Relaxed surfaces of Rb5Nb12O32 (P2/m)

Miller indices refer to the conventional cell with roughly a = 9.2 Å, b = 3.8 Å, c = 22.2 Å, beta = 96.0°. A slab's termination, or an adsorbate's site, needn't be the most stable one. Unless it was free, the lattice is the bulk crystal's, which may come from another functional.

A (001) slab (24 Nb, 64 O and 10 Rb atoms), relaxed in r2SCAN with the first 64 atoms held:
98
Lattice="7.6259 0 0 0 9.3737 0 0 0 37.3901" pbc="T T F"
O 1.906 4.314 12.2
O 5.719 4.314 12.2
O 1.906 7.115 12.305
O 5.719 7.115 12.305
O 1.906 1.068 12.68
O 5.719 1.068 12.68
Nb 0 1.103 13.26
Nb 3.813 1.103 13.26
Nb 1.906 5.655 13.437
Nb 5.719 5.655 13.437
O 0 5.706 13.966
O 3.813 5.706 13.966
O 0 2.532 14.364
O 3.813 2.532 14.364
O 0 9.049 14.385
O 3.813 9.049 14.385
O 1.906 4.313 15.222
O 5.719 4.313 15.222
O 1.906 7.173 15.205
O 5.719 7.173 15.205
Nb 0 7.494 15.745
Nb 3.813 7.494 15.745
Nb 0 4.025 15.819
Nb 3.813 4.025 15.819
O 0 5.757 16.696
O 3.813 5.757 16.696
O 0 2.948 17.186
O 3.813 2.948 17.186
O 0 8.503 17.168
O 3.813 8.503 17.168
Rb 1.906 1.09 18.367
Rb 5.719 1.09 18.367
Rb 1.906 6.246 19.023
Rb 5.719 6.246 19.023
O 0 4.388 20.204
O 3.813 4.388 20.204
O 0 8.207 20.222
O 3.813 8.207 20.222
O 0 1.579 20.694
O 3.813 1.579 20.694
Nb 0 3.311 21.571
Nb 3.813 3.311 21.571
Nb 0 9.216 21.645
Nb 3.813 9.216 21.645
O 1.906 0.163 22.185
O 5.719 0.163 22.185
O 1.906 3.023 22.168
O 5.719 3.023 22.168
O 0 4.804 23.026
O 3.813 4.804 23.026
O 0 7.661 23.005
O 3.813 7.661 23.005
O 0 1.63 23.424
O 3.813 1.63 23.424
Nb 1.906 1.681 23.953
Nb 5.719 1.681 23.953
Nb 0 6.233 24.13
Nb 3.813 6.233 24.13
O 1.906 6.268 24.71
O 5.719 6.268 24.71
O 1.906 0.222 25.085
O 5.719 0.222 25.085
O 1.906 3.023 25.19
O 5.719 3.023 25.19
Rb 0 0.264 8.095
O 1.888 3.743 9.431
O 5.737 3.743 9.431
O 1.802 7.682 9.521
O 5.824 7.682 9.521
Rb 3.813 5.72 9.835
O 1.87 0.996 9.969
O 5.756 0.996 9.969
Rb 0 5.66 10.145
Nb 1.91 2.699 10.842
Nb 5.716 2.699 10.842
Nb 1.906 8.679 10.98
Nb 5.72 8.679 10.98
O 0 2.478 11.425
O 3.813 2.46 11.418
O 0 8.985 11.496
O 3.813 8.967 11.468
O 0 7.743 25.923
O 3.813 7.725 25.894
O 0 4.877 25.972
O 3.813 4.858 25.965
Nb 1.907 8.032 26.41
Nb 5.719 8.032 26.41
Nb 1.903 4.637 26.548
Nb 5.723 4.637 26.548
Rb 3.813 1.677 27.245
O 1.943 6.34 27.421
O 5.683 6.34 27.421
Rb 0 1.616 27.555
O 2.011 9.028 27.869
O 5.615 9.028 27.869
O 1.925 3.594 27.959
O 5.701 3.594 27.959
Rb 3.813 7.072 29.295

A (100) slab (24 Nb, 64 O and 10 Rb atoms), relaxed in r2SCAN with the first 60 atoms held:
98
Lattice="3.8129 0 0 0 21.5864 0 0 0 36.2827" pbc="T T F"
Nb 0 13.648 12.339
Nb 1.906 18.454 13.071
O 0 6.436 13.191
O 0 18.014 13.431
Rb 0 0 13.475
O 0 3.572 13.52
O 0 9.259 13.472
O 0 12.328 13.479
O 0 15.15 13.76
Nb 1.906 3.132 13.88
Nb 0 7.938 14.611
O 1.906 19.649 14.664
O 1.906 1.739 14.977
O 1.906 7.431 14.981
O 1.906 16.978 14.985
Nb 0 16.404 15.075
O 1.906 4.548 15.313
Rb 1.906 11.318 15.544
O 0 9.049 16.25
O 0 18.374 16.264
Nb 1.906 18.972 16.456
O 0 6.336 16.559
O 0 15.44 16.602
Nb 1.906 5.814 16.66
Rb 0 1.736 16.957
O 0 12.669 17.282
O 1.906 20.524 17.303
O 1.906 7.718 17.827
O 1.906 4.709 18.112
Nb 0 8.339 18.057
Nb 0 14.132 18.226
O 1.906 17.763 18.171
O 1.906 14.754 18.456
O 1.906 1.947 18.979
O 0 9.802 19.001
Rb 0 20.736 19.325
Nb 1.906 16.657 19.623
O 0 7.031 19.681
O 0 16.135 19.724
Nb 1.906 3.5 19.826
O 0 4.097 20.018
O 0 13.423 20.032
Rb 1.906 11.153 20.739
O 1.906 17.923 20.969
Nb 0 6.067 21.208
O 1.906 5.493 21.297
O 1.906 15.041 21.301
O 1.906 20.732 21.306
O 1.906 2.822 21.619
Nb 0 14.533 21.671
Nb 1.906 19.339 22.403
O 0 7.321 22.523
Rb 0 0.885 22.807
O 0 10.143 22.804
O 0 13.213 22.81
O 0 18.899 22.763
O 0 4.457 22.852
O 0 16.035 23.092
Nb 1.906 4.017 23.212
Nb 0 8.823 23.943
O 0 12.212 7.777
O 1.906 14.138 8.949
Nb 0 13.387 9.012
O 1.906 17.311 9.173
O 1.906 1.134 9.556
Rb 0 19.691 9.659
O 0 15.305 10.336
Nb 1.906 15.954 10.282
O 0 6.296 10.404
O 0 3.238 10.463
Nb 1.906 2.546 10.571
O 0 12.439 10.615
Rb 1.906 10.287 11.603
Nb 0 5.258 11.772
O 1.906 19.745 11.844
O 1.906 4.53 11.866
O 1.906 14.014 11.934
O 1.906 16.862 11.883
O 1.906 1.803 12.255
O 1.906 20.668 24.028
O 1.906 8.458 24.349
O 1.906 2.726 24.439
O 1.906 5.609 24.399
O 1.906 17.942 24.417
Nb 0 17.213 24.511
Rb 1.906 12.184 24.68
O 0 10.032 25.667
Nb 1.906 19.925 25.711
O 0 19.233 25.82
O 0 7.166 25.947
O 0 16.175 25.879
Nb 1.906 6.518 26.001
Rb 0 2.78 26.624
O 1.906 21.337 26.727
O 1.906 5.16 27.11
O 1.906 8.333 27.334
Nb 0 9.084 27.27
O 0 10.26 28.506

A (11-2) slab (48 Nb, 128 O and 20 Rb atoms), relaxed in r2SCAN with the first 74 atoms held:
196
Lattice="10.1196 0 0 5.359 22.3934 0 0 0 29.1901" pbc="T T F"
O 3.091 0.728 12.17
O 7.518 7.135 12.169
Nb 8.877 16.401 12.175
Rb 12.314 13.77 12.258
O 10.259 17.956 12.306
Nb 11.583 19.166 12.512
O 10.523 9.918 12.628
O 5.242 17.153 12.559
Nb 6.649 19.011 12.611
O 12.959 21.011 12.555
O 7.891 20.34 12.748
O 7.454 4.547 12.901
O 5.509 9.12 12.881
O 9.875 15.203 12.949
Nb 9.366 21.82 12.94
Rb 0.489 1.028 13.124
Rb 2.447 3.937 13.102
O 5.601 0.418 13.325
Nb 9.048 5.539 13.286
O 8.54 12.155 13.277
O 12.906 18.239 13.345
O 10.524 7.018 13.478
Nb 11.766 8.348 13.615
O 7.892 17.44 13.598
O 5.456 6.348 13.671
Nb 6.832 8.192 13.714
O 3.053 10.205 13.667
O 8.155 9.403 13.92
Rb 6.101 13.588 13.968
O 9.965 4.237 14.056
Nb 9.538 10.957 14.051
O 10.897 20.224 14.057
O 8.064 1.133 14.16
Nb 12.534 21.994 14.231
O 13.412 15.626 14.325
Nb 4.227 17.098 14.29
O 11.142 11.983 14.43
O 5.883 18.994 14.436
O 2.999 7.415 14.461
O 8.1 6.562 14.729
Rb 5.81 2.979 14.808
O 8.878 21.789 14.886
O 11.095 9.357 15.179
O 5.836 16.369 15.185
O 13.979 20.936 15.154
Nb 12.751 11.254 15.326
O 3.566 12.726 15.291
Nb 4.444 6.357 15.384
O 3.555 4.825 15.456
O 1.654 1.721 15.56
O 6.081 8.128 15.559
Rb 10.877 14.763 15.648
Nb 7.44 17.394 15.565
O 8.823 18.949 15.695
O 13.925 18.147 15.949
Nb 10.146 20.159 15.902
O 11.522 22.004 15.944
O 9.086 10.912 16.017
Nb 5.212 20.004 16
O 6.455 21.334 16.138
Nb 2.571 0.419 16.33
O 6.018 5.54 16.29
O 4.072 10.113 16.271
O 8.438 16.196 16.339
Rb 9.172 2.021 16.514
Rb 11.13 4.93 16.491
O 4.165 1.411 16.715
Nb 7.612 6.532 16.675
O 7.104 13.148 16.666
O 11.469 19.232 16.734
O 9.087 8.011 16.867
Nb 10.329 9.341 17.004
O 6.455 18.433 16.988
O 4.02 7.341 17.06
Rb 7.051 0.605 7.467
O 6.777 3.628 7.524
O 5.59 9.838 7.548
O 9.076 16.962 7.695
O 6.825 18.924 8.121
Rb 12.33 12.179 8.199
O 10.752 14.474 8.217
O 11.821 19.844 8.231
O 1.418 3.736 8.309
O 12.147 17.106 8.36
O 4.086 7.391 8.527
Nb 10.501 16.169 8.614
Nb 7.726 4.468 8.755
O 9.037 5.916 8.762
Nb 5.468 8.665 8.814
O 9.828 22.03 8.763
Nb 7.888 17.891 9.007
Nb 13.214 18.558 9.119
O 14.351 20.124 9.145
O 6.749 16.279 9.236
O 7.157 7.904 9.314
O 8.9 3.247 9.445
O 12.048 8.86 9.392
O 9.295 19.247 9.433
Rb 7.051 21.372 9.371
Nb 10.652 20.63 9.498
Rb 3.596 2.358 9.67
Nb 10.716 4.295 9.744
O 10.154 11.16 9.841
O 4.332 17.439 9.884
O 1.831 5.93 10.036
O 12.326 21.815 10.028
Nb 2.968 7.342 10.137
O 6.78 5.187 10.22
O 4.67 9.443 10.317
O 9.668 16.286 10.304
Nb 8.509 7.049 10.385
Rb 7.763 12.793 10.54
O 9.674 8.368 10.561
Nb 11.09 9.932 10.68
O 12.334 19.096 10.685
O 9.533 0.201 10.751
O 4.713 14.729 10.825
Nb 5.684 16.184 10.823
Nb 13.923 21.127 10.786
O 1.205 3.166 10.968
O 7.365 18.042 11.044
O 4.46 6.526 11.095
O 12.647 11.041 11.07
O 9.485 5.572 11.337
Rb 7.29 2.016 11.518
O 10.326 20.753 11.548
O 2.464 8.338 11.825
O 7.309 15.387 11.772
O 5.313 19.965 11.763
O 4.941 3.85 12.028
Nb 5.797 5.395 11.981
Nb 4.116 10.354 12.012
O 5.038 11.824 12.105
Nb 5.393 9.189 17.053
O 11.696 11.227 17.066
O 6.717 10.387 17.213
Rb 4.52 14.589 17.274
Nb 8.045 11.918 17.432
O 8.504 5.237 17.46
O 11.923 16.555 17.526
O 9.497 21.179 17.48
Nb 12.877 18.008 17.59
Nb 5.763 0.517 17.712
O 6.609 2.074 17.674
O 9.581 13.02 17.829
O 14.568 20.061 17.814
O 11.721 8.452 17.91
Rb 4.265 3.955 18.123
O 6.701 7.655 18.063
O 2.067 0.31 18.24
O 4.331 17.333 18.533
O 12.587 21.853 18.538
O 9.507 10.284 18.577
O 12.105 13.831 18.617
Nb 11.205 12.336 18.671
O 10.681 2.741 18.772
Nb 3.089 7.405 18.838
O 4.589 9.419 18.89
Nb 5.922 18.437 18.945
O 2.258 5.876 18.981
Rb 9.278 15.734 19.003
O 7.351 19.907 19.014
O 7.254 11.984 19.322
O 12.398 18.977 19.276
Nb 8.625 21.143 19.337
O 4.714 0.459 19.412
Nb 14.017 21.013 19.534
Nb 1.208 1.389 19.704
O 12.718 11.365 19.691
O 9.794 0.056 19.827
Rb 7.625 3.609 19.844
O 6.805 17.169 19.786
O 4.796 7.004 19.919
Nb 6.589 7.65 19.961
O 4.936 19.489 20.241
Nb 3.608 10.055 20.342
O 10.222 12.084 20.345
O 7.335 9.327 20.419
O 9.834 20.063 20.361
O 2.637 8.483 20.545
O 4.828 2.992 20.616
O 7.661 6.378 20.554
Nb 9.096 10.528 20.561
O 7.95 22.166 20.74
Nb 3.781 1.588 20.856
Nb 11.605 19.541 20.854
Nb 6.445 12.001 21.03
Rb 10.461 6.708 21.116
O 12.885 20.931 21.126
O 1.982 2.23 21.249
Rb 4.51 16.15 21.319
O 10.081 9.391 21.417
O 5.954 13.645 21.378
O 4.91 10.843 21.467
O 7.984 11.505 21.942
O 11.68 18.248 22.011

A (11-2) slab (48 Nb, 128 O and 20 Rb atoms), relaxed in r2SCAN with the first 72 atoms held:
196
Lattice="10.1196 0 0 5.359 22.3934 0 0 0 29.379" pbc="T T F"
O 11.696 16.963 12.227
Nb 13.02 18.173 12.434
O 11.96 8.925 12.549
O 6.679 16.16 12.48
Nb 8.085 18.018 12.532
O 14.395 20.018 12.476
O 9.328 19.347 12.669
O 8.891 3.554 12.822
O 6.946 8.127 12.802
O 11.311 14.21 12.87
Nb 10.803 20.827 12.861
Rb 1.926 0.035 13.045
Rb 3.884 2.944 13.023
Nb 10.485 4.546 13.207
O 9.977 11.162 13.198
O 12.397 21.818 13.246
O 4.223 17.246 13.266
O 1.841 6.025 13.399
Nb 3.083 7.355 13.536
O 9.328 16.447 13.519
O 6.893 5.355 13.592
Nb 8.268 7.199 13.635
O 4.489 9.212 13.588
O 9.592 8.41 13.841
Rb 7.537 12.595 13.889
O 1.282 3.244 13.977
Nb 10.975 9.964 13.972
O 12.334 19.231 13.978
O 9.501 0.14 14.081
O 4.729 14.633 14.246
Nb 5.664 16.105 14.211
Nb 13.971 21.001 14.153
O 4.435 6.422 14.382
O 12.579 10.989 14.351
O 7.319 18.001 14.357
Rb 7.246 1.986 14.729
O 9.537 5.569 14.65
O 10.314 20.796 14.808
O 2.412 8.364 15.101
O 7.272 15.376 15.106
O 5.296 19.943 15.075
Nb 4.068 10.261 15.247
O 5.003 11.733 15.212
Nb 5.881 5.364 15.305
O 4.992 3.832 15.377
O 3.091 0.728 15.481
O 7.518 7.135 15.48
Nb 8.877 16.401 15.486
Rb 12.314 13.77 15.569
O 10.259 17.956 15.617
Nb 11.583 19.166 15.823
O 10.523 9.918 15.938
O 5.242 17.153 15.87
Nb 6.649 19.011 15.922
O 12.959 21.011 15.866
O 7.891 20.34 16.059
O 7.454 4.547 16.211
O 5.509 9.12 16.192
O 9.875 15.203 16.26
Nb 9.366 21.82 16.251
Rb 0.489 1.028 16.435
Rb 2.447 3.937 16.412
O 5.601 0.418 16.636
Nb 9.048 5.539 16.596
O 8.54 12.155 16.587
O 12.906 18.239 16.655
O 10.524 7.018 16.788
Nb 11.766 8.348 16.926
O 7.892 17.44 16.909
O 5.456 6.348 16.982
Nb 6.832 8.192 17.024
O 3.053 10.205 16.977
O 6.756 9.102 7.52
Rb 14.154 21.72 7.468
O 10.519 15.945 7.611
O 8.288 17.939 8.041
O 13.272 18.847 8.14
Rb 3.809 11.223 8.226
O 12.211 13.474 8.154
O 0.985 2.757 8.264
O 13.594 16.11 8.282
O 5.543 6.437 8.412
Nb 11.948 15.168 8.541
Nb 9.304 3.362 8.675
Nb 6.823 7.826 8.692
O 11.247 20.988 8.689
O 8.335 1.856 8.76
O 10.459 5.176 8.79
Nb 9.332 16.881 8.922
Nb 4.539 17.56 9.04
O 5.662 19.146 9.058
O 8.586 7.27 9.177
O 8.184 15.282 9.151
O 3.361 7.865 9.293
O 10.762 18.204 9.365
Nb 12.093 19.606 9.422
Rb 8.531 20.34 9.435
Rb 5.473 1.247 9.733
O 3.276 4.921 9.689
Nb 1.763 3.589 9.825
O 11.61 10.178 9.756
O 5.789 16.46 9.8
Nb 4.405 6.364 9.996
O 13.747 20.782 9.98
O 8.344 4.434 10.118
Nb 9.799 6.205 10.203
O 11.099 15.284 10.223
O 6.015 8.391 10.263
O 11.073 7.431 10.516
Rb 9.333 11.853 10.466
Nb 2.379 8.924 10.602
O 13.77 18.086 10.602
O 2.442 2.241 10.727
O 6.141 13.748 10.736
Nb 7.132 15.191 10.748
Nb 5.245 20.128 10.717
O 6.196 21.611 10.651
O 5.847 5.514 10.994
O 3.965 10.021 10.999
O 8.794 17.056 10.958
O 11.005 4.64 11.289
Rb 8.771 1.03 11.429
O 11.752 19.747 11.475
O 3.851 7.293 11.717
O 8.746 14.397 11.687
O 6.75 18.982 11.68
Nb 7.288 4.45 11.828
O 6.443 2.892 11.862
O 8.913 6.164 12.04
Nb 5.541 9.364 11.958
O 6.46 10.837 12.008
O 9.892 22.089 12.021
Nb 10.318 15.41 12.099
Rb 3.792 12.817 12.261
O 8.148 9.4 17.153
Rb 5.921 13.51 17.282
O 9.942 4.228 17.363
Nb 9.545 10.963 17.361
O 13.429 15.505 17.403
O 10.93 20.18 17.392
Nb 4.191 16.988 17.512
O 8.036 1.083 17.624
O 3.005 7.419 17.742
O 11.105 11.972 17.724
O 5.881 19.071 17.72
Nb 12.55 21.925 17.657
O 8.101 6.621 17.974
Rb 5.635 2.996 18.103
O 8.873 21.689 18.152
O 5.772 16.338 18.447
O 14.012 20.843 18.428
O 11.056 9.337 18.481
O 2.082 1.737 18.616
Nb 12.734 11.178 18.734
O 3.571 12.647 18.712
O 3.508 4.818 18.824
Nb 4.485 6.28 18.784
O 6.065 8.345 18.828
Nb 7.351 17.445 18.873
O 8.784 18.904 18.924
O 8.738 11.115 19.205
O 13.815 17.935 19.202
Rb 10.187 14.175 19.308
Nb 10.056 20.136 19.257
O 11.5 21.851 19.334
Nb 5.326 20.029 19.446
O 6.123 5.656 19.494
Nb 2.643 0.399 19.606
O 3.94 9.969 19.664
O 6.455 21.466 19.715
Rb 8.846 2.868 19.829
O 8.202 16.191 19.752
Nb 7.762 6.769 20.045
O 9.044 8.253 20.047
O 6.361 18.514 20.152
O 11.609 11.142 20.271
O 11.263 19.068 20.292
O 4.061 7.315 20.387
Nb 5.231 8.856 20.427
Nb 10.479 9.495 20.508
O 6.23 1.968 20.557
O 8.751 5.489 20.749
O 9.37 21.148 20.657
Nb 5.185 0.572 20.804
Rb 1.48 5.868 20.795
Nb 13.033 18.535 20.773
Nb 7.901 11.265 20.894
O 14.303 19.947 21.017
O 6.228 10.398 21.145
O 3.392 1.225 21.167
O 7.721 12.994 21.209
O 6.611 7.675 21.284
Rb 5.877 15.173 21.284
O 11.528 8.482 21.435
O 9.315 10.479 21.821
O 13.132 17.283 21.967

A (10-2) slab (36 Nb, 96 O and 15 Rb atoms), relaxed in r2SCAN with the first 47 atoms held:
147
Lattice="3.8129 0 0 0 27.2222 0 0 0 39.1117" pbc="T T F"
O 0 6.613 16.213
O 0 26.349 16.362
O 1.906 23.519 16.612
O 0 13.144 17.074
Nb 1.906 13.712 17.114
Nb 0 10.845 17.167
O 1.906 15.478 17.271
O 1.906 11.324 17.496
O 1.906 19.112 17.497
O 0 9.096 17.618
Rb 1.906 3.139 17.69
Nb 0 7.031 17.903
O 1.906 25.845 18.347
Nb 0 26.468 18.425
O 0 0.988 18.501
O 1.906 7.326 18.497
Nb 1.906 23.517 18.46
O 0 5.276 18.732
O 0 23.967 18.744
O 1.906 21.717 18.759
O 1.906 13.489 19.092
Nb 1.906 19.662 19.178
O 0 11.464 19.384
Rb 0 15.714 19.556
O 0 19.965 19.728
Nb 1.906 11.767 19.933
O 1.906 17.94 20.019
O 0 7.462 20.368
O 1.906 9.711 20.352
O 0 26.153 20.38
O 0 3.218 20.61
O 1.906 24.103 20.615
Nb 0 4.96 20.686
Nb 1.906 7.911 20.652
O 1.906 5.584 20.765
Nb 0 24.398 21.209
Rb 1.906 1.068 21.422
O 0 22.332 21.494
O 1.906 12.316 21.614
O 1.906 20.104 21.616
O 1.906 15.951 21.841
Nb 0 20.584 21.944
Nb 1.906 17.717 21.998
O 0 18.284 22.037
O 1.906 7.909 22.499
O 0 5.08 22.75
O 0 24.815 22.898
O 0 15.977 7.823
Rb 0 26.747 8.666
O 0 11.532 8.959
O 1.906 1.59 9.169
O 0 18.426 9.385
Nb 0 16.065 9.521
O 1.906 20.67 9.59
Nb 1.906 18.937 9.814
O 1.906 16.63 9.975
O 1.906 25.24 10.044
Rb 1.906 8.962 10.054
O 0 14.279 10.077
O 0 6.561 10.5
Nb 0 12.341 10.481
O 1.906 4.315 10.58
Nb 1.906 2.032 10.877
Nb 0 4.88 11.006
O 1.906 12.529 11.115
O 0 2.59 11.186
O 0 10.529 11.45
O 1.906 0.368 11.62
O 1.906 18.872 11.642
Rb 0 21.613 11.715
Nb 1.906 25.533 11.784
O 0 16.823 11.926
O 0 25.78 12.343
Nb 1.906 16.934 12.457
O 1.906 23.753 12.549
O 1.906 14.971 12.737
O 0 4.857 12.823
O 0 12.774 12.998
O 1.906 2.814 13.184
Nb 0 10.332 13.341
Nb 1.906 13.207 13.277
O 0 8.582 13.428
O 1.906 10.966 13.455
Nb 0 2.89 13.786
O 0 0.946 14.148
O 1.906 17.477 14.12
Rb 1.906 6.638 14.204
O 1.906 25.916 14.204
O 1.906 21.74 14.396
Nb 1.906 23.502 14.523
O 0 24.076 14.613
Nb 0 26.359 14.55
O 1.906 13.458 15.102
O 0 3.477 15.42
O 0 10.769 15.373
Rb 0 17.229 16.104
Rb 0 20.97 16.316
Rb 0 10.459 22.796
Rb 0 14.199 23.008
O 0 0.73 23.692
O 0 20.66 23.739
O 1.906 17.971 24.01
O 0 7.353 24.499
Nb 0 5.069 24.561
Nb 1.906 7.927 24.589
O 1.906 9.689 24.716
O 1.906 5.513 24.908
Rb 1.906 24.791 24.908
O 0 3.26 24.964
O 1.906 13.952 24.991
Nb 0 1.316 25.326
O 1.906 20.463 25.657
O 0 22.847 25.683
Nb 1.906 18.221 25.835
Nb 0 21.097 25.771
O 1.906 1.393 25.928
O 0 18.655 26.113
O 0 26.572 26.288
O 1.906 16.458 26.375
O 1.906 7.675 26.563
Nb 1.906 14.495 26.654
O 0 5.649 26.769
O 0 14.606 27.186
Nb 1.906 5.895 27.328
Rb 0 9.816 27.397
O 1.906 3.838 27.492
O 1.906 12.556 27.469
O 0 20.9 27.661
O 0 1.616 27.926
O 1.906 18.9 27.997
Nb 0 26.549 28.105
Nb 1.906 2.174 28.235
O 1.906 27.114 28.532
Nb 0 19.088 28.63
O 0 24.868 28.612
O 0 17.149 29.034
O 1.906 6.188 29.068
O 1.906 14.798 29.137
Rb 1.906 22.467 29.058
Nb 1.906 12.491 29.298
O 1.906 10.758 29.521
Nb 0 15.364 29.591
O 0 13.003 29.727
O 1.906 2.616 29.943
O 0 19.897 30.153
Rb 0 4.681 30.445
O 0 15.451 31.289
